Relaxed structures from a DFT study of the (22-45)[1-100] symmetric tilt grain boundary in hcp Ru

They can include metastable forms and reference structures, such as a clean host or a free molecule. Learned potentials proposed many of the starting structures, and made any amorphous part.

One form of the boundary (Ru92), relaxed in r2SCAN:
92
Lattice="4.6836 0 0 -2.3418 10.8798 0 0 0 24.9605" pbc="T T T"
Ru 3.914 0.863 0.175
Ru 0.774 9.177 0.401
Ru 1.563 6.679 0.661
Ru 0.779 4.201 0.955
Ru 1.568 1.702 1.215
Ru -1.572 10.017 1.441
Ru -0.777 7.496 1.712
Ru 3.12 5.025 2.018
Ru 3.901 2.556 2.314
Ru 3.128 0.027 2.499
Ru 1.562 8.348 2.754
Ru 0.759 5.835 3.086
Ru 1.57 3.395 3.392
Ru 0.781 0.88 3.549
Ru -0.756 9.206 3.727
Ru 3.097 6.612 4.148
Ru -0.76 4.208 4.574
Ru 3.123 1.717 4.697
Ru 1.565 10.057 4.808
Ru 0.733 7.497 5.16
Ru 1.589 5.047 5.698
Ru 0.79 2.519 5.779
Ru -0.793 10.872 5.814
Ru -1.612 8.336 5.905
Ru 3.904 0.785 7.048
Ru 3.144 3.349 7.048
Ru -0.684 5.866 7.048
Ru 0.724 9.185 7.048
Ru -1.612 8.336 8.191
Ru 0.79 2.519 8.317
Ru -0.793 10.872 8.282
Ru 1.589 5.047 8.398
Ru 0.733 7.497 8.936
Ru 1.565 10.057 9.288
Ru 3.123 1.717 9.4
Ru -0.76 4.208 9.522
Ru 3.097 6.612 9.948
Ru -0.756 9.206 10.369
Ru 0.781 0.88 10.547
Ru 1.57 3.395 10.704
Ru 0.759 5.835 11.01
Ru 1.562 8.348 11.343
Ru 3.128 0.027 11.597
Ru 3.901 2.556 11.782
Ru 3.12 5.025 12.078
Ru -0.777 7.496 12.384
Ru -1.572 10.017 12.655
Ru 1.568 1.702 12.881
Ru 0.779 4.201 13.142
Ru 1.563 6.679 13.435
Ru 0.774 9.177 13.695
Ru 3.914 0.863 13.921
Ru 3.119 3.384 14.192
Ru -0.778 5.855 14.498
Ru -1.559 8.324 14.795
Ru -0.786 10.853 14.979
Ru 0.779 2.532 15.234
Ru 1.583 5.044 15.566
Ru 0.772 7.484 15.873
Ru 1.56 10 16.029
Ru 3.098 1.674 16.207
Ru -0.755 4.268 16.629
Ru 3.102 6.672 17.054
Ru -0.781 9.163 17.177
Ru 0.777 0.823 17.289
Ru 1.609 3.383 17.64
Ru 0.753 5.833 18.178
Ru 3.135 0.008 18.294
Ru 1.552 8.361 18.259
Ru 3.954 2.544 18.386
Ru 1.618 1.695 19.528
Ru 3.026 5.014 19.528
Ru -0.803 7.531 19.528
Ru -1.562 10.095 19.528
Ru 3.954 2.544 20.671
Ru 3.135 0.008 20.762
Ru 1.552 8.361 20.797
Ru 0.753 5.833 20.879
Ru 1.609 3.383 21.417
Ru 0.777 0.823 21.768
Ru -0.781 9.163 21.88
Ru 3.102 6.672 22.002
Ru -0.755 4.268 22.428
Ru 3.098 1.674 22.849
Ru 1.56 10 23.028
Ru 0.772 7.484 23.184
Ru 1.583 5.044 23.49
Ru 0.779 2.532 23.823
Ru -0.786 10.853 24.078
Ru -1.559 8.324 24.262
Ru -0.778 5.855 24.559
Ru 3.119 3.384 24.865

One form of the boundary (Ru90), relaxed in r2SCAN:
90
Lattice="4.6836 0 0 -2.3418 10.8798 0 0 0 24.3571" pbc="T T T"
Ru 0.391 2.058 0.249
Ru 1.955 10.497 0.532
Ru 2.718 7.996 0.744
Ru 1.944 5.448 0.977
Ru 2.753 2.869 1.295
Ru 1.951 0.407 1.584
Ru 0.388 8.843 1.807
Ru -0.41 6.317 1.959
Ru 0.39 3.767 2.292
Ru 4.274 1.267 2.813
Ru -1.949 9.667 2.977
Ru 1.943 7.153 3.085
Ru 2.797 4.561 3.285
Ru 1.947 2.027 3.702
Ru -0.41 7.97 4.128
Ru 0.401 10.454 4.09
Ru 0.363 5.481 4.179
Ru 0.397 0.355 5.385
Ru -0.565 2.742 5.385
Ru 1.751 3.818 5.385
Ru 2.757 6.233 5.385
Ru 1.951 8.715 5.385
Ru 0.363 5.481 6.592
Ru -0.41 7.97 6.643
Ru 0.401 10.454 6.68
Ru 1.947 2.027 7.068
Ru 2.797 4.561 7.486
Ru 1.943 7.153 7.685
Ru -1.949 9.667 7.793
Ru 4.274 1.267 7.958
Ru 0.39 3.767 8.479
Ru -0.41 6.317 8.812
Ru 0.388 8.843 8.964
Ru 1.951 0.407 9.186
Ru 2.753 2.869 9.476
Ru 1.944 5.448 9.793
Ru 2.718 7.996 10.026
Ru 1.955 10.497 10.239
Ru 0.391 2.058 10.521
Ru -0.396 4.583 10.826
Ru 0.397 7.152 11.114
Ru -0.394 9.642 11.339
Ru 2.735 1.238 11.61
Ru 1.945 3.727 11.835
Ru 2.738 6.297 12.123
Ru 1.951 8.822 12.428
Ru 0.387 0.383 12.711
Ru -0.376 2.884 12.923
Ru 0.398 5.432 13.156
Ru -0.411 8.011 13.473
Ru 0.391 10.473 13.763
Ru 1.953 2.037 13.985
Ru 2.752 4.563 14.137
Ru 1.951 7.113 14.47
Ru -1.932 9.613 14.991
Ru 4.291 1.213 15.156
Ru 0.399 3.726 15.264
Ru -0.455 6.319 15.463
Ru 0.395 8.853 15.881
Ru 1.941 0.425 16.269
Ru 2.751 2.91 16.306
Ru 1.979 5.398 16.357
Ru 0.391 2.165 17.564
Ru -0.416 4.647 17.564
Ru 0.591 7.062 17.564
Ru 2.907 8.138 17.564
Ru 1.945 10.525 17.564
Ru 2.751 2.91 18.821
Ru 1.979 5.398 18.77
Ru 1.941 0.425 18.859
Ru 0.395 8.853 19.247
Ru -0.455 6.319 19.664
Ru 0.399 3.726 19.864
Ru 4.291 1.213 19.972
Ru -1.932 9.613 20.136
Ru 1.951 7.113 20.657
Ru 2.752 4.563 20.99
Ru 1.953 2.037 21.142
Ru 0.391 10.473 21.365
Ru -0.411 8.011 21.654
Ru 0.398 5.432 21.972
Ru -0.376 2.884 22.205
Ru 0.387 0.383 22.417
Ru 1.951 8.822 22.7
Ru 2.738 6.297 23.005
Ru 1.945 3.727 23.293
Ru 2.735 1.238 23.518
Ru -0.394 9.642 23.788
Ru 0.397 7.152 24.013
Ru -0.396 4.583 24.301

One form of the boundary (Ru88), relaxed in r2SCAN:
88
Lattice="4.6836 0 0 -2.3418 10.8798 0 0 0 23.9028" pbc="T T T"
Ru 0.556 0.763 0.283
Ru -0.993 9.105 0.561
Ru 2.907 6.603 0.839
Ru 3.684 4.128 1.067
Ru 2.913 1.627 1.315
Ru 1.345 9.966 1.618
Ru 0.551 7.474 1.923
Ru 1.353 4.979 2.194
Ru 0.569 2.475 2.358
Ru -0.981 10.799 2.633
Ru 2.881 8.261 2.946
Ru -0.976 5.792 3.223
Ru 2.953 3.307 3.439
Ru 3.655 0.794 3.666
Ru 0.492 9.15 4.08
Ru 1.387 6.611 4.39
Ru 1.433 1.609 4.621
Ru 0.622 4.121 4.605
Ru -1.92 9.947 4.931
Ru -1.013 7.399 5.384
Ru 3.017 4.938 5.598
Ru 3.687 2.333 5.724
Ru -0.35 9.413 6.683
Ru 0.972 0.909 6.881
Ru 0.847 5.895 6.899
Ru 1.646 3.391 7.003
Ru 1.913 8.415 7.26
Ru 3.446 0.156 7.77
Ru 4.099 2.623 8.143
Ru 3.306 5.099 8.178
Ru -0.522 7.585 8.45
Ru -1.359 10.096 8.892
Ru 1.79 1.767 9.132
Ru 0.968 4.291 9.328
Ru 1.798 6.776 9.455
Ru 1.007 9.285 9.824
Ru 4.115 0.931 10.159
Ru 3.324 3.477 10.421
Ru -0.57 5.943 10.623
Ru -1.346 8.411 10.897
Ru 1.79 0.055 11.207
Ru 0.989 2.6 11.474
Ru 1.77 5.115 11.717
Ru 0.996 7.601 11.928
Ru 1.786 10.117 12.235
Ru 3.335 1.775 12.513
Ru -0.565 4.277 12.791
Ru -1.342 6.752 13.018
Ru -0.571 9.253 13.266
Ru 0.996 0.913 13.569
Ru 1.791 3.406 13.874
Ru 0.989 5.901 14.145
Ru 1.773 8.405 14.31
Ru 3.322 0.081 14.584
Ru -0.539 2.619 14.897
Ru 3.318 5.088 15.175
Ru -0.612 7.573 15.391
Ru -1.314 10.086 15.617
Ru 1.85 1.73 16.031
Ru 0.955 4.269 16.342
Ru 1.72 6.759 16.557
Ru 0.908 9.271 16.572
Ru 4.262 0.933 16.882
Ru 3.355 3.48 17.336
Ru -0.675 5.941 17.549
Ru -1.346 8.547 17.676
Ru 2.692 1.467 18.634
Ru 1.37 9.971 18.833
Ru 1.495 4.985 18.85
Ru 0.696 7.488 18.954
Ru 0.429 2.465 19.211
Ru -1.104 10.724 19.721
Ru -0.964 5.78 20.13
Ru -1.757 8.257 20.094
Ru 2.864 3.295 20.401
Ru 3.701 0.784 20.843
Ru 0.552 9.113 21.083
Ru 1.374 6.589 21.28
Ru 0.544 4.104 21.406
Ru 1.335 1.595 21.776
Ru -1.773 9.949 22.11
Ru -0.983 7.403 22.373
Ru 2.911 4.937 22.574
Ru 3.688 2.469 22.849
Ru 0.552 10.825 23.158
Ru 1.353 8.28 23.425
Ru 0.572 5.765 23.669
Ru 1.345 3.279 23.879

One form of the boundary (Ru182), relaxed in r2SCAN:
182
Lattice="9.3673 0 0 -2.3418 10.8798 0 0 0 24.6691" pbc="T T T"
Ru 0.402 3.731 0.148
Ru 5.076 3.73 0.144
Ru 4.296 1.242 0.385
Ru 8.97 1.231 0.385
Ru -1.945 9.649 0.673
Ru 2.73 9.638 0.673
Ru 1.95 7.15 0.913
Ru 6.624 7.149 0.91
Ru 2.739 4.593 1.172
Ru 7.431 4.571 1.16
Ru 6.637 2.055 1.435
Ru 1.944 2.057 1.479
Ru 5.07 10.472 1.721
Ru 0.393 10.495 1.795
Ru -0.377 7.995 2.016
Ru 4.296 7.996 1.998
Ru 0.412 5.448 2.204
Ru 5.06 5.466 2.214
Ru -0.392 2.897 2.494
Ru 4.272 2.878 2.515
Ru 0.393 0.405 2.816
Ru 5.103 0.399 2.812
Ru 1.954 8.841 3.084
Ru 6.627 8.835 3.079
Ru 2.733 6.312 3.245
Ru 7.417 6.322 3.221
Ru 6.583 3.765 3.419
Ru 1.962 3.754 3.529
Ru 7.427 1.158 3.9
Ru 2.767 1.23 3.982
Ru 4.283 9.627 4.258
Ru -0.41 9.664 4.259
Ru 5.07 7.141 4.357
Ru 0.402 7.17 4.379
Ru -0.395 4.642 4.473
Ru 4.226 4.576 4.53
Ru 5.074 2.046 4.922
Ru 0.506 2.023 5
Ru 2.728 7.944 5.433
Ru 7.408 7.96 5.431
Ru 1.939 10.477 5.38
Ru 6.617 10.464 5.359
Ru 1.959 5.426 5.483
Ru 6.652 5.447 5.468
Ru 7.48 2.93 5.566
Ru 1.895 0.348 6.696
Ru 6.596 0.414 6.696
Ru 2.747 2.79 6.696
Ru 0.411 3.806 6.696
Ru 5.158 3.791 6.696
Ru -0.429 6.244 6.696
Ru 4.288 6.22 6.696
Ru 0.387 8.737 6.696
Ru 5.064 8.759 6.696
Ru 7.48 2.93 7.826
Ru 1.959 5.426 7.909
Ru 6.652 5.447 7.924
Ru 2.728 7.944 7.959
Ru 7.408 7.96 7.961
Ru 1.939 10.477 8.013
Ru 6.617 10.464 8.034
Ru 0.506 2.023 8.392
Ru 5.074 2.046 8.47
Ru -0.395 4.642 8.92
Ru 4.226 4.576 8.862
Ru 5.07 7.141 9.035
Ru 0.402 7.17 9.013
Ru 4.283 9.627 9.135
Ru -0.41 9.664 9.133
Ru 2.767 1.23 9.411
Ru 7.427 1.158 9.492
Ru 1.962 3.754 9.864
Ru 6.583 3.765 9.973
Ru 2.733 6.312 10.147
Ru 7.417 6.322 10.172
Ru 1.954 8.841 10.308
Ru 6.627 8.835 10.314
Ru 0.393 0.405 10.576
Ru 5.103 0.399 10.581
Ru -0.392 2.897 10.899
Ru 4.272 2.878 10.878
Ru 0.412 5.448 11.189
Ru 5.06 5.466 11.178
Ru -0.377 7.995 11.376
Ru 4.296 7.996 11.394
Ru 0.393 10.495 11.597
Ru 5.07 10.472 11.671
Ru 1.944 2.057 11.913
Ru 6.637 2.055 11.957
Ru 2.739 4.593 12.22
Ru 7.431 4.571 12.233
Ru 1.95 7.15 12.479
Ru 6.624 7.149 12.482
Ru -1.945 9.649 12.72
Ru 2.73 9.638 12.72
Ru 4.296 1.242 13.007
Ru 8.97 1.231 13.007
Ru 0.402 3.731 13.245
Ru 5.076 3.73 13.248
Ru -0.405 6.309 13.494
Ru 4.286 6.287 13.507
Ru 0.389 8.825 13.77
Ru 5.081 8.822 13.814
Ru 1.955 0.407 14.056
Ru 6.633 0.385 14.13
Ru 2.73 2.884 14.333
Ru 7.403 2.885 14.351
Ru 1.966 5.414 14.549
Ru 6.614 5.432 14.538
Ru 2.754 8.002 14.849
Ru 7.417 7.983 14.828
Ru 1.922 10.481 15.146
Ru 6.632 10.475 15.151
Ru 0.399 2.045 15.413
Ru 5.071 2.039 15.419
Ru -0.392 4.558 15.555
Ru 4.292 4.568 15.58
Ru 0.443 7.115 15.754
Ru 5.063 7.126 15.863
Ru -0.401 9.722 16.235
Ru 4.258 9.65 16.316
Ru 7.436 1.216 16.594
Ru 2.743 1.253 16.592
Ru 1.956 3.739 16.692
Ru 6.623 3.709 16.714
Ru 7.42 6.238 16.807
Ru 2.799 6.304 16.865
Ru 1.951 8.833 17.257
Ru 6.519 8.857 17.334
Ru 0.409 0.416 17.693
Ru 5.086 0.403 17.714
Ru -0.383 2.919 17.766
Ru 4.297 2.936 17.768
Ru 0.374 5.433 17.803
Ru 5.066 5.454 17.818
Ru -0.455 7.95 17.901
Ru 1.962 2.12 19.031
Ru 6.639 2.143 19.031
Ru 7.455 4.636 19.031
Ru 2.738 4.66 19.031
Ru 1.867 7.089 19.031
Ru 6.614 7.074 19.031
Ru 4.278 8.09 19.031
Ru 0.429 10.466 19.031
Ru 5.13 10.532 19.031
Ru 5.066 5.454 20.243
Ru -0.455 7.95 20.161
Ru 5.086 0.403 20.347
Ru -0.383 2.919 20.296
Ru 4.297 2.936 20.294
Ru 0.374 5.433 20.259
Ru 0.409 0.416 20.368
Ru 6.519 8.857 20.727
Ru 1.951 8.833 20.804
Ru 2.799 6.304 21.197
Ru 6.623 3.709 21.348
Ru 7.42 6.238 21.254
Ru 1.956 3.739 21.37
Ru 7.436 1.216 21.468
Ru 2.743 1.253 21.469
Ru 4.258 9.65 21.745
Ru -0.401 9.722 21.827
Ru 5.063 7.126 22.198
Ru 0.443 7.115 22.308
Ru -0.392 4.558 22.506
Ru 4.292 4.568 22.482
Ru 0.399 2.045 22.648
Ru 5.071 2.039 22.643
Ru 1.922 10.481 22.915
Ru 6.632 10.475 22.911
Ru 2.754 8.002 23.212
Ru 7.417 7.983 23.233
Ru 1.966 5.414 23.513
Ru 6.614 5.432 23.523
Ru 2.73 2.884 23.729
Ru 7.403 2.885 23.711
Ru 6.633 0.385 23.932
Ru 1.955 0.407 24.006
Ru 5.081 8.822 24.248
Ru 0.389 8.825 24.292
Ru -0.405 6.309 24.567
Ru 4.286 6.287 24.555

The cleaved cell (Ru92, net moment 0.5 μB), relaxed in r2SCAN:
92
Lattice="4.6836 0 0 -2.3418 10.8798 0 0 0 37.9605" pbc="T T F"
Ru -1.544 8.406 6.953
Ru 1.544 0.013 7.222
Ru 0.816 2.512 7.463
Ru 1.526 5.016 7.682
Ru 0.789 7.557 7.876
Ru 1.548 10.045 8.091
Ru 3.158 1.679 8.352
Ru -0.811 4.212 8.62
Ru 3.132 6.708 8.872
Ru -0.759 9.184 9.196
Ru 0.76 0.837 9.456
Ru 1.583 3.362 9.695
Ru 0.77 5.866 9.936
Ru 1.559 8.373 10.208
Ru 3.136 0.005 10.48
Ru 3.89 2.534 10.741
Ru 3.135 5.036 11.017
Ru -0.791 7.522 11.298
Ru -1.565 10.011 11.559
Ru 1.573 1.662 11.811
Ru 0.777 4.196 12.088
Ru 1.566 6.686 12.358
Ru 0.779 9.175 12.604
Ru 3.913 0.847 12.846
Ru 3.118 3.378 13.124
Ru -0.777 5.862 13.425
Ru -1.556 8.322 13.72
Ru -0.79 10.838 13.9
Ru 0.782 2.517 14.154
Ru 1.583 5.037 14.48
Ru 0.773 7.481 14.794
Ru 1.56 9.988 14.952
Ru 3.097 1.653 15.13
Ru -0.756 4.267 15.553
Ru 3.106 6.673 15.97
Ru -0.782 9.159 16.102
Ru 0.776 0.816 16.214
Ru 1.606 3.374 16.554
Ru 0.757 5.827 17.104
Ru 3.133 0.001 17.217
Ru 1.554 8.355 17.181
Ru 3.952 2.539 17.305
Ru 3.03 4.999 18.447
Ru -0.806 7.523 18.448
Ru 1.616 1.694 18.454
Ru -1.563 10.09 18.454
Ru 3.948 2.539 19.593
Ru 3.136 0.006 19.681
Ru 1.548 8.36 19.716
Ru 0.755 5.834 19.794
Ru 1.604 3.378 20.351
Ru 0.774 0.823 20.694
Ru -0.78 9.171 20.806
Ru 3.106 6.684 20.933
Ru -0.758 4.272 21.346
Ru 3.096 1.66 21.773
Ru 1.556 9.999 21.949
Ru 0.771 7.491 22.104
Ru 1.579 5.051 22.41
Ru 0.777 2.524 22.747
Ru -0.789 10.838 23.005
Ru -1.557 8.323 23.191
Ru -0.776 5.859 23.48
Ru 3.114 3.373 23.779
Ru 3.908 0.84 24.06
Ru 0.778 9.18 24.289
Ru 1.56 6.698 24.536
Ru 0.78 4.215 24.815
Ru 1.563 1.694 25.094
Ru -1.563 10.023 25.361
Ru -0.781 7.523 25.618
Ru 3.12 5.036 25.875
Ru 3.911 2.514 26.143
Ru 0.775 10.873 26.399
Ru 1.556 8.372 26.671
Ru 0.789 5.88 26.948
Ru 1.548 3.383 27.217
Ru 0.794 0.857 27.478
Ru -0.785 9.213 27.752
Ru 3.111 6.703 28.029
Ru -0.761 4.202 28.268
Ru 3.101 1.686 28.506
Ru 1.581 10.041 28.762
Ru 0.787 7.558 29.089
Ru 1.53 5.057 29.342
Ru 0.812 2.527 29.611
Ru 1.544 0.011 29.865
Ru -1.553 8.403 30.079
Ru -0.812 5.859 30.284
Ru 3.155 3.359 30.5
Ru 3.885 0.853 30.741
Ru 0.795 9.254 31.007

The cleaved cell (Ru92, net moment 2 μB), relaxed in r2SCAN:
92
Lattice="4.6836 0 0 -2.3418 10.8798 0 0 0 37.9605" pbc="T T F"
Ru 0.736 9.171 6.577
Ru -1.521 8.452 7.514
Ru 1.592 0.023 7.798
Ru 0.802 2.493 8.102
Ru 1.52 5.03 8.331
Ru 0.78 7.55 8.448
Ru 1.584 10.069 8.735
Ru 3.16 1.712 9.005
Ru -0.808 4.224 9.266
Ru 3.145 6.708 9.504
Ru -0.768 9.192 9.801
Ru 0.77 0.846 10.108
Ru 1.581 3.368 10.336
Ru 0.765 5.862 10.598
Ru 1.566 8.37 10.855
Ru 3.126 0.001 11.124
Ru 3.894 2.537 11.383
Ru 3.129 5.043 11.662
Ru -0.79 7.526 11.917
Ru -1.56 10.019 12.196
Ru 1.57 1.672 12.455
Ru 0.776 4.202 12.731
Ru 1.565 6.689 12.996
Ru 0.778 9.176 13.241
Ru 3.912 0.849 13.486
Ru 3.115 3.376 13.768
Ru -0.777 5.865 14.068
Ru -1.554 8.329 14.352
Ru -0.788 10.843 14.539
Ru 0.779 2.524 14.799
Ru 1.583 5.042 15.125
Ru 0.773 7.487 15.431
Ru 1.559 9.993 15.588
Ru 3.097 1.658 15.77
Ru -0.756 4.276 16.201
Ru 3.105 6.68 16.607
Ru -0.78 9.163 16.739
Ru 0.777 0.817 16.855
Ru 1.605 3.375 17.195
Ru 0.759 5.831 17.752
Ru 1.553 8.356 17.821
Ru 3.134 0.002 17.857
Ru 3.952 2.539 17.947
Ru 1.616 1.694 19.094
Ru 3.028 4.998 19.079
Ru -0.807 7.523 19.086
Ru -1.563 10.088 19.091
Ru 3.947 2.533 20.235
Ru 3.133 0 20.32
Ru 0.753 5.83 20.436
Ru 1.55 8.356 20.357
Ru 1.605 3.373 20.994
Ru 0.775 0.819 21.334
Ru -0.782 9.165 21.445
Ru 3.104 6.677 21.573
Ru -0.759 4.267 21.982
Ru 3.094 1.652 22.413
Ru 1.557 9.993 22.588
Ru 0.769 7.485 22.741
Ru 1.578 5.044 23.056
Ru 0.778 2.516 23.39
Ru -0.79 10.832 23.647
Ru -1.559 8.316 23.829
Ru -0.778 5.858 24.115
Ru 3.116 3.369 24.42
Ru 3.91 0.837 24.696
Ru 0.779 9.181 24.933
Ru 1.557 6.7 25.174
Ru 0.777 4.215 25.452
Ru 1.563 1.675 25.744
Ru -1.566 10.014 26.003
Ru -0.782 7.519 26.247
Ru 3.117 5.025 26.513
Ru 3.907 2.516 26.778
Ru 0.786 10.875 27.045
Ru 1.549 8.375 27.325
Ru 0.791 5.887 27.591
Ru 1.549 3.374 27.857
Ru 0.783 0.85 28.123
Ru -0.772 9.202 28.401
Ru 3.1 6.703 28.643
Ru -0.76 4.196 28.889
Ru 3.106 1.672 29.145
Ru 1.548 10.063 29.449
Ru 0.809 7.559 29.721
Ru 1.529 5.042 29.99
Ru 0.8 2.524 30.239
Ru 1.545 0.024 30.439
Ru -1.536 8.366 30.657
Ru -0.814 5.873 30.883
Ru 3.139 3.366 31.12
Ru 3.905 0.868 31.384
